Relaxed structures from a DFT study of interstitial O in amorphous Ga-Zn oxide (Ga:Zn = 1:5)

They can include metastable forms and reference structures, such as a clean host or a free molecule. Learned potentials proposed many of the starting structures, and made any amorphous part.

A periodic cell (Ga12O79Zn60), relaxed in r2SCAN:
151
Lattice="12.428 0 0 0 12.428 0 0 0 12.428" pbc="T T T"
O 8.954 8.876 0.01
Zn 4.738 9.441 0.051
O 5.756 7.721 0.151
O 3.175 3.489 0.312
O 0.921 10.91 0.328
O 0.041 7.909 0.448
Zn 5.84 5.682 0.546
O 12.37 12.026 0.517
O 9.719 3.451 0.622
O 6.215 3.617 0.661
Zn 2.816 11.408 0.752
Zn 6.58 12.165 0.831
Zn 7.457 7.896 1.033
O 8.757 11.791 1.145
Zn 7.96 2.761 1.211
Zn 9.381 5.398 1.23
Zn 1.865 4.606 1.252
O 12.39 4.859 1.379
Ga 9.254 10.073 1.412
Zn 0.17 9.546 1.483
O 7.654 6.038 1.604
O 2.464 0.679 1.701
O 2.239 6.938 1.71
O 3.91 10.06 1.739
Zn 4.624 3.534 1.895
Zn 11.108 3.546 2.005
Zn 0.268 6.716 2.027
Zn 0.576 0.593 2.083
O 10.865 9.985 2.234
O 5.094 5.373 2.422
O 7.992 9.212 2.432
Zn 2.797 8.696 2.53
O 6.337 12.308 2.729
O 12.133 2.192 2.823
Zn 8.343 0.152 2.954
O 8.071 2.125 3.007
O 2.439 4.36 3.137
Zn 3.432 6.07 3.053
O 9.956 4.671 3.188
O 1.123 9.458 3.206
Zn 4.947 10.971 3.156
Zn 6.807 5.559 3.39
Zn 3.287 1.048 3.471
O 11.668 7.069 3.541
O 4.677 2.498 3.569
Ga 11.13 10.917 3.782
O 0.13 12.11 3.802
Zn 6.347 1.602 3.939
Zn 0.926 3.34 3.892
O 3.599 7.715 4.021
Zn 11.143 1.177 4.159
Ga 7.654 8.997 4.165
O 9.766 12.12 4.166
Zn 8.834 3.387 4.321
Zn 1.796 11.034 4.302
O 3.569 11.774 4.25
Ga 10.972 5.65 4.418
O 6.946 7.271 4.397
O 6.044 9.905 4.48
Zn 0.082 8.437 4.617
Zn 3.479 3.585 4.724
O 2.125 2.048 4.769
O 7.321 4.423 4.91
Zn 5.255 8.09 4.898
O 12.294 4.462 5.124
O 11.32 9.868 5.245
O 10.102 2.232 5.377
O 7.172 0.67 5.46
Zn 6.435 11.404 5.616
Zn 2.662 8.131 5.687
O 8.624 8.933 5.712
O 10.049 6.209 5.881
Zn 8.285 6.883 5.856
O 1.942 9.9 5.877
O 0.954 7.326 5.997
Zn 8.992 0.701 6.202
O 2.928 4.576 6.257
Zn 11.477 3.18 6.413
Zn 1.185 5.402 6.366
Zn 1.988 1.467 6.55
Ga 9.986 9.882 6.497
O 4.348 7.939 6.621
Zn 6.906 4.402 6.781
O 7.119 6.419 7.304
O 5.935 10.818 7.348
O 9.137 11.339 7.291
O 1.112 12.301 7.253
Zn 5.052 6.441 7.518
Ga 1.897 10.689 7.468
O 0.554 2.553 7.629
O 7.666 2.825 7.699
Zn 10.62 5.937 7.709
O 3.561 1.546 7.848
Zn 0.327 7.821 7.765
Zn 3.586 3.708 7.854
O 10.616 4.037 7.9
O 11.056 9.13 7.885
Zn 4.903 9.292 7.92
O 5.28 4.614 7.98
Zn 4.593 12.261 8.03
Zn 12.103 0.867 8.099
O 10.123 1.31 8.059
O 0.195 5.885 8.117
O 3.484 10.665 8.447
Ga 9.32 2.946 8.496
Zn 7.436 11.002 8.59
Zn 6.514 1.872 8.834
O 1.186 9.431 8.796
Zn 0.293 4.07 9.009
O 9.393 6.702 8.996
Ga 7.351 7.24 8.978
O 5.443 7.774 9.058
Zn 9.858 12.151 9.101
O 6.035 0.11 9.328
Zn 9.763 8.538 9.335
O 7.878 9.038 9.311
Zn 2.457 1.752 9.415
Ga 11.971 10.064 9.352
O 2.468 3.77 9.507
O 11.807 11.863 9.488
Zn 5.927 4.707 9.892
O 5.59 2.86 10.172
O 8.975 3.518 10.231
Zn 2.767 9.842 10.152
O 8.553 11.495 10.264
O 7.199 6.032 10.397
Zn 9.064 5.493 10.534
O 11.047 9.183 10.598
O 11.884 3.728 10.735
Zn 4.854 7.324 10.829
Zn 5.133 11.962 10.932
O 1.705 1.127 10.961
Ga 2.998 4.527 11.116
Zn 7.813 9.872 11.137
Zn 12.361 0.472 11.179
O 4.588 5.43 11.216
O 3.228 8.337 11.245
O 10.558 1.157 11.287
Ga 10.341 2.951 11.342
O 3.57 10.993 11.443
O 1.601 5.588 11.67
Zn 8.982 0.211 11.809
Ga 5.94 2.281 11.838
Zn 12.105 5.263 11.868
O 10.263 6.068 12.006
Zn 10.721 7.976 12.041
O 6.286 10.672 12.021
Zn 1.901 7.435 12.221
O 4.779 0.944 12.312
O 7.477 1.342 12.315
Zn 2.898 1.563 12.418

A periodic cell (Ga12O79Zn60), relaxed in HSE06:
151
Lattice="12.428 0 0 0 12.428 0 0 0 12.428" pbc="T T T"
O 8.961 8.887 0.015
O 5.762 7.731 0.143
Zn 4.746 9.453 0.056
O 3.17 3.498 0.307
O 0.915 10.91 0.351
Zn 5.845 5.689 0.549
O 0.036 7.914 0.457
O 12.395 12.007 0.517
O 9.721 3.456 0.621
O 6.219 3.614 0.669
Zn 2.817 11.402 0.757
Zn 6.595 12.169 0.83
Zn 7.461 7.899 1.029
O 8.761 11.789 1.143
Zn 7.965 2.756 1.21
Zn 9.383 5.401 1.231
Zn 1.873 4.62 1.253
O 12.395 4.859 1.382
Ga 9.251 10.075 1.418
Zn 0.158 9.545 1.498
O 7.658 6.045 1.604
O 2.461 0.683 1.689
O 2.237 6.935 1.709
O 3.91 10.054 1.742
Zn 4.63 3.537 1.899
Zn 11.111 3.547 2.002
Zn 0.265 6.715 2.026
Zn 0.577 0.593 2.083
O 10.855 9.992 2.242
O 5.096 5.375 2.419
O 7.999 9.209 2.435
Zn 2.798 8.692 2.537
O 6.34 12.304 2.725
O 12.13 2.192 2.82
Zn 8.345 0.156 2.95
O 8.072 2.125 3.007
Zn 3.436 6.074 3.046
O 2.438 4.366 3.14
O 9.962 4.67 3.186
O 1.124 9.448 3.211
Zn 4.946 10.972 3.157
Zn 6.805 5.567 3.392
Zn 3.279 1.048 3.464
O 11.674 7.058 3.55
O 4.675 2.492 3.566
Ga 11.131 10.919 3.785
O 0.127 12.104 3.794
Zn 6.346 1.592 3.932
Zn 0.925 3.34 3.889
O 3.607 7.714 4.021
Zn 11.136 1.174 4.145
Ga 7.655 8.992 4.161
O 3.562 11.775 4.237
O 9.77 12.119 4.159
Zn 8.833 3.389 4.32
Zn 1.792 11.026 4.309
Ga 10.971 5.645 4.419
O 6.946 7.276 4.401
O 6.058 9.909 4.477
Zn 0.077 8.433 4.622
Zn 3.466 3.572 4.719
O 2.115 2.042 4.767
O 7.32 4.424 4.91
Zn 5.256 8.105 4.896
O 12.29 4.459 5.124
O 11.317 9.872 5.242
O 10.111 2.23 5.375
O 7.17 0.664 5.457
Zn 6.438 11.397 5.632
Zn 2.672 8.136 5.683
O 8.634 8.935 5.696
O 10.038 6.192 5.874
Zn 8.282 6.894 5.862
O 1.953 9.901 5.885
O 0.967 7.331 6.001
Zn 8.987 0.707 6.195
O 2.92 4.565 6.255
Zn 11.477 3.181 6.418
Zn 1.184 5.405 6.358
Ga 9.986 9.884 6.49
Zn 1.986 1.463 6.553
O 4.356 7.937 6.618
Zn 6.914 4.399 6.785
O 1.104 12.29 7.243
O 7.127 6.422 7.314
O 9.134 11.333 7.283
O 5.927 10.815 7.355
Zn 5.071 6.451 7.527
Ga 1.89 10.687 7.472
O 0.552 2.54 7.647
O 7.674 2.824 7.709
Zn 10.61 5.926 7.7
O 3.551 1.546 7.847
Zn 0.348 7.818 7.772
Zn 3.588 3.716 7.854
O 10.62 4.027 7.908
O 11.05 9.134 7.876
Zn 4.892 9.289 7.918
O 5.283 4.616 7.974
Zn 4.579 12.257 8.044
Zn 12.097 0.851 8.092
O 10.12 1.304 8.055
O 0.185 5.889 8.11
O 3.472 10.659 8.449
Ga 9.325 2.937 8.499
Zn 7.429 10.996 8.59
Zn 6.51 1.878 8.844
O 1.175 9.434 8.793
Zn 0.265 4.077 9.005
O 9.39 6.694 8.991
Ga 7.349 7.238 8.989
O 5.445 7.774 9.063
Zn 9.857 12.136 9.083
O 6.024 0.113 9.323
Zn 9.761 8.527 9.313
O 7.878 9.034 9.316
Ga 11.96 10.053 9.343
Zn 2.421 1.789 9.402
O 2.478 3.788 9.509
O 11.798 11.848 9.485
Zn 5.916 4.716 9.889
O 5.615 2.869 10.186
O 8.994 3.51 10.228
Zn 2.767 9.852 10.162
O 8.553 11.504 10.257
O 7.203 6.029 10.395
Zn 9.066 5.488 10.528
O 11.049 9.157 10.577
O 11.879 3.736 10.739
Zn 4.84 7.325 10.834
Zn 5.141 11.971 10.946
O 1.701 1.129 10.951
Ga 2.996 4.534 11.12
Zn 7.825 9.881 11.138
Zn 12.364 0.457 11.181
O 4.584 5.433 11.216
O 3.217 8.339 11.241
O 10.571 1.163 11.307
Ga 10.346 2.951 11.347
O 3.579 10.994 11.449
O 1.599 5.591 11.668
Zn 8.989 0.216 11.805
Ga 5.945 2.287 11.847
Zn 12.105 5.26 11.877
O 10.261 6.07 12.007
Zn 10.722 7.976 12.037
O 6.294 10.678 12.022
Zn 1.893 7.433 12.22
O 4.781 0.958 12.307
O 7.479 1.343 12.315
Zn 2.895 1.571 12.409

A periodic cell (Ga12O79Zn60, charge -1, net moment 1 μB), relaxed in r2SCAN:
151
Lattice="12.428 0 0 0 12.428 0 0 0 12.428" pbc="T T T"
Zn 2.914 1.563 0.005
O 8.967 8.872 0.048
O 5.742 7.739 0.108
Zn 4.993 9.521 0.181
O 3.146 3.491 0.344
Zn 5.835 5.68 0.506
O 12.416 8.062 0.474
O 9.754 3.4 0.602
Zn 2.86 11.331 0.64
O 6.213 3.618 0.676
O 12.09 11.879 0.737
Zn 6.613 12.218 0.911
Zn 7.469 7.869 0.998
Zn 7.974 2.78 1.235
Zn 9.389 5.38 1.227
Zn 0.142 9.937 1.166
Zn 1.84 4.719 1.264
O 8.784 11.802 1.254
O 12.344 4.945 1.428
Ga 9.236 10.059 1.476
O 7.649 6.024 1.586
O 2.443 0.573 1.653
O 2.198 6.996 1.683
O 3.971 10.079 1.771
Zn 4.587 3.571 1.887
Zn 0.54 0.543 2.036
Zn 11.123 3.55 2.004
Zn 0.196 6.867 2.004
O 10.842 9.888 2.278
O 5.076 5.414 2.388
O 7.896 9.213 2.414
Zn 2.743 8.759 2.494
O 12.162 2.194 2.796
O 6.326 12.332 2.784
O 8.053 2.148 3.032
Zn 3.423 6.143 3.015
Zn 8.33 0.173 3.055
O 2.447 4.412 3.134
O 1.075 9.594 3.052
O 9.939 4.663 3.176
Zn 4.939 10.995 3.228
Zn 3.252 1.055 3.425
Zn 6.775 5.572 3.384
O 4.653 2.512 3.548
O 11.632 7.091 3.565
Ga 11.156 10.918 3.75
O 0.126 12.149 3.829
Zn 0.936 3.358 3.853
Zn 6.319 1.626 3.967
O 3.582 7.779 4.001
Zn 11.181 1.189 4.17
Ga 7.618 8.983 4.157
O 9.795 12.126 4.19
Zn 1.787 11.059 4.282
O 3.554 11.822 4.277
Zn 8.824 3.399 4.35
Ga 10.966 5.645 4.405
O 6.886 7.269 4.411
Zn 0.097 8.502 4.53
O 6.051 9.935 4.545
Zn 3.471 3.605 4.716
O 2.126 2.068 4.75
O 7.284 4.428 4.907
Zn 5.219 8.141 4.941
O 12.297 4.458 5.103
O 11.353 9.905 5.244
O 10.115 2.237 5.383
O 7.185 0.677 5.455
O 8.674 8.87 5.636
Zn 2.647 8.129 5.684
Zn 6.472 11.407 5.73
O 1.97 9.911 5.844
O 9.987 6.097 5.87
Zn 8.26 6.875 5.859
O 0.928 7.333 5.93
Zn 9.032 0.651 6.19
O 2.928 4.575 6.266
Zn 1.188 5.413 6.329
Zn 11.515 3.166 6.404
Ga 9.97 9.897 6.447
Zn 2.01 1.451 6.529
O 4.312 7.967 6.662
Zn 6.893 4.441 6.792
O 9.043 11.317 7.179
O 1.101 12.283 7.174
O 7.094 6.443 7.327
O 5.915 10.797 7.434
Zn 5.024 6.463 7.546
Ga 1.891 10.677 7.457
O 0.576 2.529 7.636
O 7.689 2.877 7.692
Zn 10.625 5.917 7.683
Zn 0.354 7.816 7.725
O 10.992 9.107 7.838
O 3.529 1.548 7.886
Zn 3.567 3.694 7.873
O 10.675 4.012 7.916
O 5.255 4.626 7.995
Zn 4.826 9.307 8.034
Zn 12.131 0.823 8.082
O 10.143 1.273 8.066
O 0.199 5.882 8.077
Zn 4.576 12.255 8.115
Ga 9.352 2.931 8.471
O 3.412 10.703 8.534
Zn 7.542 11.041 8.559
O 1.118 9.412 8.7
Zn 6.548 1.927 8.84
Zn 0.267 4.063 8.998
O 9.391 6.631 8.986
Ga 7.312 7.232 9.03
O 5.425 7.759 9.106
O 6.091 0.163 9.316
Zn 9.753 8.469 9.276
O 7.883 9.019 9.326
Ga 11.917 10.031 9.287
Zn 2.387 1.753 9.445
O 2.454 3.769 9.538
O 11.915 11.831 9.511
Zn 10.008 12.418 9.482
Zn 5.882 4.743 9.91
O 5.615 2.884 10.192
O 9.021 3.445 10.227
Zn 2.576 9.939 10.345
O 8.585 11.524 10.274
O 7.219 5.997 10.428
Zn 9.077 5.424 10.522
O 10.989 9.179 10.556
O 11.891 3.706 10.741
Zn 4.663 7.393 10.852
O 2.926 8.158 10.902
Zn 5.312 11.947 10.943
O 1.718 1.057 11.004
Ga 2.967 4.537 11.149
Zn 7.934 9.877 11.12
O 10.59 1.036 11.228
O 4.557 5.455 11.24
Ga 10.389 2.843 11.331
Zn 0.14 12.411 11.373
O 3.9 10.788 11.462
O 1.564 5.566 11.743
Zn 9.006 0.184 11.94
Ga 5.954 2.283 11.851
Zn 12.068 5.22 11.897
O 10.249 6.064 12.003
Zn 10.707 7.982 12.03
O 1.327 10.605 12.035
O 6.487 10.732 12.096
Zn 1.761 7.505 12.182
O 4.799 0.927 12.297
O 7.498 1.355 12.347

A periodic cell (Ga12O79Zn60, charge -1, net moment 1 μB), relaxed in HSE06:
151
Lattice="12.428 0 0 0 12.428 0 0 0 12.428" pbc="T T T"
Zn 2.918 1.573 0.029
O 8.978 8.883 0.009
O 5.724 7.752 0.065
Zn 5.029 9.547 0.225
O 3.139 3.501 0.354
Zn 5.828 5.684 0.492
O 12.404 8.031 0.494
O 9.752 3.418 0.631
O 6.2 3.617 0.656
Zn 2.875 11.317 0.672
O 12.082 11.904 0.739
Zn 7.474 7.856 0.933
Zn 6.574 12.239 0.904
Zn 7.959 2.794 1.224
Zn 9.394 5.397 1.228
Zn 0.135 9.898 1.229
O 8.762 11.787 1.234
Zn 1.841 4.752 1.273
O 12.349 4.986 1.458
Ga 9.217 10.053 1.451
O 7.645 6.027 1.563
O 2.441 0.584 1.659
O 2.23 7.025 1.653
O 4.008 10.101 1.805
Zn 4.588 3.578 1.876
Zn 0.541 0.57 2.047
Zn 11.132 3.589 2.024
Zn 0.229 6.914 2.064
O 10.813 9.87 2.259
O 5.08 5.417 2.369
O 7.878 9.186 2.36
Zn 2.752 8.784 2.502
O 12.141 2.212 2.812
O 6.316 12.36 2.773
Zn 8.314 0.2 3.013
O 8.051 2.177 3.021
Zn 3.44 6.168 2.987
O 1.069 9.579 3.058
O 2.432 4.452 3.153
O 9.969 4.728 3.192
Zn 4.963 11.024 3.307
Zn 3.248 1.055 3.436
Zn 6.767 5.588 3.376
O 4.633 2.52 3.522
O 11.796 7.1 3.706
Ga 11.148 10.914 3.71
O 0.107 12.148 3.804
Zn 0.935 3.36 3.857
Zn 6.3 1.645 3.961
O 3.623 7.796 3.981
Zn 11.125 1.176 4.143
Ga 7.624 8.957 4.1
O 9.786 12.123 4.106
Zn 1.761 11.06 4.248
Zn 8.832 3.44 4.318
O 3.515 11.82 4.286
Ga 11.003 5.67 4.445
O 6.888 7.266 4.407
O 6.129 9.97 4.564
Zn 3.463 3.602 4.703
Zn 0.125 8.549 4.749
O 2.119 2.073 4.756
O 7.292 4.445 4.904
Zn 5.248 8.197 4.935
O 12.304 4.443 5.135
O 11.301 9.963 5.244
O 10.106 2.262 5.38
O 7.086 0.778 5.483
Zn 2.684 8.099 5.649
O 8.703 8.851 5.551
O 1.873 9.844 5.783
Zn 6.761 11.363 5.819
O 10.007 6.083 5.903
Zn 8.283 6.891 5.867
O 1.02 7.293 6.105
Zn 8.897 0.86 6.232
O 2.958 4.546 6.28
Zn 1.212 5.357 6.332
Zn 11.512 3.157 6.423
Ga 9.844 10.04 6.359
Zn 2.003 1.425 6.526
O 4.337 7.948 6.639
Zn 6.93 4.42 6.791
O 8.67 11.379 6.895
O 1.084 12.237 7.128
O 7.113 6.438 7.33
Ga 1.849 10.624 7.393
O 5.877 10.788 7.433
Zn 5.054 6.442 7.523
O 0.568 2.477 7.654
O 7.732 2.832 7.69
Zn 10.666 5.898 7.711
O 3.532 1.517 7.865
Zn 3.6 3.664 7.877
O 10.714 9.489 7.87
O 10.694 3.986 7.951
O 5.287 4.601 7.981
Zn 0.766 7.6 8.017
Zn 4.844 9.279 8.007
Zn 4.57 12.213 8.045
Zn 12.129 0.767 8.062
O 10.124 1.224 8.072
O 0.251 5.785 8.165
Ga 9.375 2.909 8.505
O 3.365 10.658 8.472
O 1.06 9.385 8.649
Zn 7.492 11.08 8.586
Zn 6.532 1.915 8.825
O 9.409 6.644 8.97
Ga 7.293 7.227 9.035
Zn 0.285 3.975 9.053
O 5.399 7.724 9.096
Zn 9.708 8.503 9.214
Ga 11.861 10.042 9.225
O 6.051 0.155 9.305
O 7.827 9.011 9.338
Zn 2.43 1.732 9.444
Zn 10.076 0.044 9.589
O 2.487 3.739 9.551
O 11.961 11.829 9.552
Zn 5.878 4.746 9.905
O 5.634 2.882 10.183
O 9.041 3.451 10.239
O 8.609 11.515 10.231
Zn 2.651 9.901 10.269
O 7.228 5.989 10.417
Zn 9.093 5.444 10.502
O 11.084 9.017 10.463
O 11.9 3.679 10.798
Zn 4.606 7.39 10.841
O 2.825 8.088 10.768
Zn 5.273 11.934 10.936
O 1.772 1.037 11.004
Zn 7.919 9.886 11.106
Ga 2.966 4.527 11.158
O 4.549 5.449 11.23
O 10.552 1.05 11.272
Ga 10.38 2.852 11.372
Zn 0.24 12.349 11.383
O 3.881 10.743 11.465
O 1.563 5.55 11.742
Ga 5.947 2.282 11.839
Zn 8.961 0.178 11.938
Zn 12.066 5.221 11.926
O 10.247 6.057 12.001
Zn 10.719 7.975 12.006
O 6.487 10.757 12.081
Zn 1.73 7.498 12.158
O 1.28 10.635 12.164
O 4.8 0.925 12.283
O 7.485 1.368 12.344

A periodic cell (Ga12O79Zn60, charge -1, net moment 1 μB), relaxed in r2SCAN:
151
Lattice="12.428 0 0 0 12.428 0 0 0 12.428" pbc="T T T"
O 5.005 1.075 0.011
Zn 3.112 1.663 0.088
O 5.86 7.699 0.126
O 3.155 3.626 0.294
Zn 4.879 9.387 0.263
Zn 5.94 5.675 0.45
O 0.05 8.133 0.448
O 9.885 3.405 0.61
O 6.358 3.662 0.652
Zn 6.657 12.245 0.821
Zn 2.672 11.525 0.905
O 0.681 11.71 0.918
Zn 7.59 7.818 0.969
O 8.739 11.785 1.111
Zn 8.134 2.743 1.206
Zn 9.483 5.361 1.222
O 0.047 4.941 1.311
Zn 0.187 9.885 1.28
Zn 1.925 4.658 1.364
Ga 9.248 10.075 1.417
O 7.752 6.005 1.608
O 2.242 6.969 1.645
O 3.856 10.158 1.722
O 2.625 0.918 1.812
Zn 4.768 3.546 1.891
Zn 0.239 6.846 1.934
Zn 11.26 3.573 1.983
Zn 0.723 0.664 2.231
O 10.866 10.082 2.214
O 5.123 5.413 2.325
O 7.902 9.23 2.337
Zn 2.731 8.748 2.517
O 6.382 12.332 2.734
Zn 8.385 0.148 2.948
O 12.224 2.237 2.886
O 8.122 2.123 3.005
Zn 3.493 6.142 2.991
O 10.017 4.628 3.132
O 1.086 9.567 3.127
Zn 4.948 11.053 3.149
O 2.486 4.441 3.227
Zn 6.81 5.543 3.354
O 11.597 7.063 3.461
Zn 3.403 1.146 3.578
O 4.784 2.598 3.613
Ga 11.182 10.976 3.781
O 0.16 12.19 3.943
Zn 6.425 1.628 3.982
Zn 1.009 3.36 3.98
O 3.575 7.772 3.977
Ga 7.534 8.963 4.047
Zn 11.175 1.232 4.204
O 9.795 12.16 4.176
Zn 8.867 3.423 4.316
Zn 1.823 11.064 4.338
O 3.597 11.833 4.266
Ga 10.981 5.633 4.386
O 6.826 7.249 4.353
Zn 0.059 8.452 4.474
O 5.986 9.924 4.46
Zn 3.569 3.676 4.771
O 2.235 2.122 4.874
O 7.276 4.371 4.867
Zn 5.189 8.138 4.941
O 12.288 4.451 5.128
O 11.355 9.881 5.209
O 10.086 2.256 5.388
O 7.172 0.631 5.504
O 8.588 8.863 5.498
Zn 2.612 8.088 5.678
Zn 6.388 11.377 5.669
O 9.895 5.97 5.799
Zn 8.231 6.889 5.803
O 0.9 7.294 5.829
O 2.128 9.926 5.852
Zn 9.015 0.645 6.2
O 2.962 4.645 6.299
Zn 1.188 5.407 6.346
Zn 11.46 3.182 6.434
Ga 9.945 9.711 6.374
Zn 1.976 1.429 6.604
O 4.288 7.889 6.639
Zn 6.951 4.395 6.771
O 9.073 11.147 7.226
O 7.106 6.4 7.297
O 1.144 12.26 7.273
O 5.818 10.741 7.37
Zn 5.038 6.388 7.49
O 10.694 8.48 7.487
Ga 1.806 10.587 7.481
Zn 10.498 5.914 7.649
Zn 0.105 7.78 7.565
O 0.5 2.479 7.653
O 7.673 2.846 7.747
O 3.55 1.516 7.924
Zn 3.562 3.688 7.869
O 10.044 1.169 8.014
O 10.597 3.983 7.958
O 5.282 4.559 7.953
O 0.123 5.822 8
Zn 4.768 9.218 8.005
Zn 4.485 12.168 8.095
Zn 12.102 0.77 8.165
Ga 9.34 2.821 8.531
O 0.891 9.303 8.46
O 3.369 10.58 8.589
Zn 7.366 10.899 8.575
Zn 6.481 1.83 8.774
Zn 0.175 4.066 8.944
Zn 9.864 11.857 8.949
O 9.3 6.548 9.049
Ga 7.347 7.125 9.041
O 5.42 7.677 9.07
Zn 9.707 8.462 9.114
O 6.001 0.079 9.306
O 7.813 8.973 9.337
O 11.716 11.769 9.43
Zn 2.482 1.769 9.513
O 2.482 3.739 9.54
Ga 12.266 10.027 9.789
Zn 5.842 4.702 9.86
O 5.639 2.834 10.166
O 9.166 3.302 10.319
O 8.53 11.499 10.252
O 10.916 9.034 10.406
Zn 2.706 10.155 10.426
O 7.202 5.896 10.474
Zn 9.09 5.311 10.557
O 12.048 3.652 10.764
Zn 4.805 7.396 10.854
Zn 5.207 12.095 11.001
O 1.888 1.016 11.097
Ga 2.919 4.648 11.102
Zn 7.82 9.875 11.128
O 0.952 10.431 11.14
O 4.546 5.491 11.17
Ga 10.589 2.745 11.399
O 1.571 5.854 11.425
O 3.391 8.629 11.44
O 3.421 11.609 11.507
Zn 0.213 12.325 11.462
O 10.922 0.964 11.638
Zn 9.16 0.183 11.753
Ga 6.162 2.346 11.804
Zn 12.172 5.284 11.785
O 10.322 6.048 11.988
Zn 10.748 7.967 11.956
O 6.219 10.697 12.009
Zn 1.902 7.625 12.173
O 7.672 1.372 12.259
O 8.99 8.897 12.419

A periodic cell (Ga12O79Zn60, charge -1, net moment 1 μB), relaxed in HSE06:
151
Lattice="12.428 0 0 0 12.428 0 0 0 12.428" pbc="T T T"
O 5.012 1.072 0.01
Zn 3.124 1.677 0.117
O 5.864 7.703 0.13
O 3.154 3.634 0.304
Zn 4.879 9.388 0.254
O 0.054 8.138 0.447
Zn 5.938 5.679 0.467
O 9.886 3.408 0.605
O 6.358 3.656 0.672
Zn 6.66 12.24 0.819
Zn 2.665 11.527 0.904
O 0.676 11.704 0.919
Zn 7.592 7.822 0.969
O 8.742 11.777 1.11
Zn 8.139 2.74 1.209
Zn 9.489 5.366 1.216
O 0.05 4.944 1.31
Zn 0.176 9.884 1.302
Zn 1.935 4.693 1.366
Ga 9.248 10.072 1.42
O 7.758 6.009 1.604
O 2.245 6.962 1.644
O 3.849 10.154 1.711
O 2.623 0.91 1.819
Zn 4.776 3.552 1.918
Zn 0.235 6.849 1.926
Zn 11.264 3.576 1.976
Zn 0.722 0.659 2.231
O 10.858 10.085 2.223
O 5.127 5.418 2.337
O 7.919 9.221 2.345
Zn 2.732 8.745 2.522
O 6.381 12.324 2.729
Zn 8.385 0.148 2.939
O 12.221 2.237 2.879
O 8.121 2.119 3.007
Zn 3.496 6.147 2.999
O 10.022 4.629 3.126
O 1.087 9.556 3.131
Zn 4.942 11.048 3.143
O 2.489 4.446 3.231
Zn 6.819 5.554 3.356
O 11.607 7.058 3.463
Zn 3.392 1.142 3.591
O 4.782 2.586 3.626
Ga 11.179 10.974 3.786
O 0.153 12.182 3.935
Zn 6.424 1.61 3.976
Zn 1.007 3.361 3.973
O 3.579 7.776 3.979
Ga 7.536 8.96 4.047
Zn 11.164 1.227 4.181
O 9.795 12.156 4.167
Zn 8.866 3.425 4.311
Zn 1.817 11.06 4.346
O 3.593 11.824 4.26
Ga 10.98 5.634 4.378
O 6.828 7.256 4.356
O 5.995 9.924 4.449
Zn 0.053 8.448 4.484
Zn 3.551 3.663 4.775
O 2.22 2.118 4.877
O 7.285 4.382 4.871
Zn 5.191 8.149 4.937
O 12.283 4.454 5.119
O 11.344 9.88 5.207
O 10.09 2.252 5.377
O 7.169 0.618 5.503
O 8.586 8.87 5.496
Zn 2.619 8.097 5.679
Zn 6.389 11.364 5.675
O 9.894 5.976 5.785
Zn 8.23 6.897 5.805
O 0.911 7.3 5.839
O 2.117 9.926 5.861
Zn 9.011 0.646 6.188
O 2.949 4.635 6.305
Zn 1.177 5.411 6.344
Zn 11.447 3.189 6.422
Ga 9.943 9.705 6.374
Zn 1.974 1.445 6.624
O 4.296 7.888 6.635
Zn 6.954 4.394 6.775
O 9.076 11.136 7.229
O 7.112 6.403 7.301
O 1.139 12.259 7.259
O 5.82 10.731 7.372
Zn 5.057 6.402 7.503
O 10.695 8.476 7.481
Ga 1.794 10.591 7.481
O 0.481 2.482 7.645
Zn 10.491 5.915 7.635
Zn 0.111 7.783 7.571
O 7.668 2.843 7.753
O 3.557 1.511 7.918
Zn 3.559 3.709 7.881
O 10.579 3.982 7.947
O 10.036 1.171 8.001
O 5.284 4.566 7.956
O 0.109 5.821 7.998
Zn 4.759 9.215 8.002
Zn 12.094 0.762 8.144
Zn 4.484 12.156 8.09
Ga 9.333 2.816 8.525
O 0.886 9.312 8.465
O 3.358 10.577 8.581
Zn 7.374 10.883 8.567
Zn 6.465 1.838 8.784
Zn 0.119 4.056 8.928
Zn 9.86 11.867 8.944
O 9.297 6.545 9.04
Ga 7.351 7.127 9.042
O 5.425 7.682 9.075
Zn 9.711 8.45 9.108
O 5.989 0.08 9.296
O 7.818 8.969 9.34
O 11.71 11.769 9.419
Zn 2.537 1.77 9.537
O 2.525 3.725 9.566
Ga 12.254 10.034 9.786
Zn 5.839 4.705 9.866
O 5.66 2.84 10.189
O 8.53 11.505 10.249
O 9.176 3.299 10.308
O 10.916 9.031 10.397
Zn 2.686 10.151 10.414
Zn 9.094 5.314 10.549
O 7.208 5.899 10.464
O 12.035 3.655 10.757
Zn 4.808 7.395 10.859
Zn 5.214 12.107 11.001
O 1.95 0.966 11.107
Ga 2.932 4.648 11.114
Zn 7.826 9.883 11.128
O 0.939 10.433 11.13
O 4.553 5.494 11.182
Ga 10.585 2.746 11.396
O 1.582 5.847 11.431
O 3.392 8.636 11.433
O 3.393 11.639 11.485
Zn 0.219 12.32 11.467
O 10.923 0.97 11.63
Zn 9.162 0.184 11.757
Ga 6.166 2.349 11.824
Zn 12.18 5.273 11.787
O 10.326 6.051 11.983
Zn 10.753 7.971 11.95
O 6.214 10.7 12.004
Zn 1.906 7.619 12.17
O 7.674 1.373 12.267
O 8.995 8.905 12.422
